Relaxed structures: PdSe2

In PdSe2, one Pd atom in 8 was replaced by Ni, In or Sn. All runs used one cell of 24 atoms, in which the atoms and the lattice relaxed.

Ni substituting for Pd in PdSe2 (Pa-3), 1 in 8, relaxed in r2SCAN:
{"group": "R-3", "cell": {"a": 8.755, "c": 21.524}, "sites": [["Ni", "3a", 0, 0, 0], ["Pd", "3b", 0, 0, 0.5], ["Pd", "9d", 0, 0.5, 0.5], ["Pd", "9e", 0, 0.5, 0], ["Se", "6c", 0, 0, 0.1949], ["Se", "6c", 0, 0, 0.306], ["Se", "18f", 0.0185, 0.7579, 0.5648], ["Se", "18f", 0.0191, 0.7696, 0.062]]}

Ni substituting for Pd in PdSe2 (Pa-3), 1 in 8, relaxed in PBEsol:
{"group": "R-3", "cell": {"a": 8.639, "c": 21.152}, "sites": [["Ni", "3a", 0, 0, 0], ["Pd", "3b", 0, 0, 0.5], ["Pd", "9d", 0, 0.5, 0.5], ["Pd", "9e", 0, 0.5, 0], ["Se", "6c", 0, 0, 0.1918], ["Se", "6c", 0, 0, 0.3085], ["Se", "18f", 0.0104, 0.7652, 0.0607], ["Se", "18f", 0.0128, 0.7557, 0.5639]]}

Ni substituting for Pd in PdSe2 (Pa-3), 1 in 8, relaxed in HSE06:
{"group": "R-3", "cell": {"a": 8.707, "c": 21.462}, "sites": [["Ni", "3a", 0, 0, 0], ["Pd", "3b", 0, 0, 0.5], ["Pd", "9d", 0, 0.5, 0.5], ["Pd", "9e", 0, 0.5, 0], ["Se", "6c", 0, 0, 0.1956], ["Se", "6c", 0, 0, 0.3061], ["Se", "18f", 0.0194, 0.7569, 0.5647], ["Se", "18f", 0.0211, 0.7708, 0.0614]]}

In substituting for Pd in PdSe2 (Pa-3), 1 in 8, relaxed in r2SCAN:
{"group": "R-3", "cell": {"a": 8.925, "c": 21.787}, "sites": [["In", "3a", 0, 0, 0], ["Pd", "3b", 0, 0, 0.5], ["Pd", "9d", 0, 0.5, 0.5], ["Pd", "9e", 0, 0.5, 0], ["Se", "6c", 0, 0, 0.195], ["Se", "6c", 0, 0, 0.3041], ["Se", "18f", 0.0181, 0.7587, 0.5653], ["Se", "18f", 0.0207, 0.746, 0.0687]]}

In substituting for Pd in PdSe2 (Pa-3), 1 in 8, relaxed in PBEsol:
{"group": "R-3", "cell": {"a": 8.804, "c": 21.538}, "sites": [["In", "3a", 0, 0, 0], ["Pd", "3b", 0, 0, 0.5], ["Pd", "9d", 0, 0.5, 0.5], ["Pd", "9e", 0, 0.5, 0], ["Se", "6c", 0, 0, 0.1925], ["Se", "6c", 0, 0, 0.3059], ["Se", "18f", 0.0126, 0.7566, 0.5647], ["Se", "18f", 0.0166, 0.7421, 0.0687]]}

In substituting for Pd in PdSe2 (Pa-3), 1 in 8, relaxed in HSE06:
{"group": "R-3", "cell": {"a": 8.894, "c": 21.666}, "sites": [["In", "3a", 0, 0, 0], ["Pd", "3b", 0, 0, 0.5], ["Pd", "9d", 0, 0.5, 0.5], ["Pd", "9e", 0, 0.5, 0], ["Se", "6c", 0, 0, 0.1953], ["Se", "6c", 0, 0, 0.3036], ["Se", "18f", 0.0181, 0.7591, 0.5655], ["Se", "18f", 0.0222, 0.7467, 0.0691]]}

Sn substituting for Pd in PdSe2 (Pa-3), 1 in 8, relaxed in r2SCAN:
{"group": "R-3", "cell": {"a": 8.951, "c": 21.852}, "sites": [["Pd", "3b", 0, 0, 0.5], ["Pd", "9d", 0, 0.5, 0.5], ["Pd", "9e", 0, 0.5, 0], ["Se", "6c", 0, 0, 0.1946], ["Se", "6c", 0, 0, 0.3038], ["Se", "18f", 0.0182, 0.7596, 0.5654], ["Se", "18f", 0.0201, 0.7408, 0.0699], ["Sn", "3a", 0, 0, 0]]}

Sn substituting for Pd in PdSe2 (Pa-3), 1 in 8, relaxed in PBEsol:
{"group": "R-3", "cell": {"a": 8.827, "c": 21.599}, "sites": [["Pd", "3b", 0, 0, 0.5], ["Pd", "9d", 0, 0.5, 0.5], ["Pd", "9e", 0, 0.5, 0], ["Se", "6c", 0, 0, 0.1922], ["Se", "6c", 0, 0, 0.3057], ["Se", "18f", 0.0118, 0.7566, 0.5648], ["Se", "18f", 0.0163, 0.7376, 0.0698], ["Sn", "3a", 0, 0, 0]]}

Sn substituting for Pd in PdSe2 (Pa-3), 1 in 8, relaxed in HSE06:
{"group": "R-3", "cell": {"a": 8.924, "c": 21.739}, "sites": [["Pd", "3b", 0, 0, 0.5], ["Pd", "9d", 0, 0.5, 0.5], ["Pd", "9e", 0, 0.5, 0], ["Se", "6c", 0, 0, 0.1947], ["Se", "6c", 0, 0, 0.3029], ["Se", "18f", 0.0188, 0.761, 0.5659], ["Se", "18f", 0.0212, 0.7407, 0.0704], ["Sn", "3a", 0, 0, 0]]}
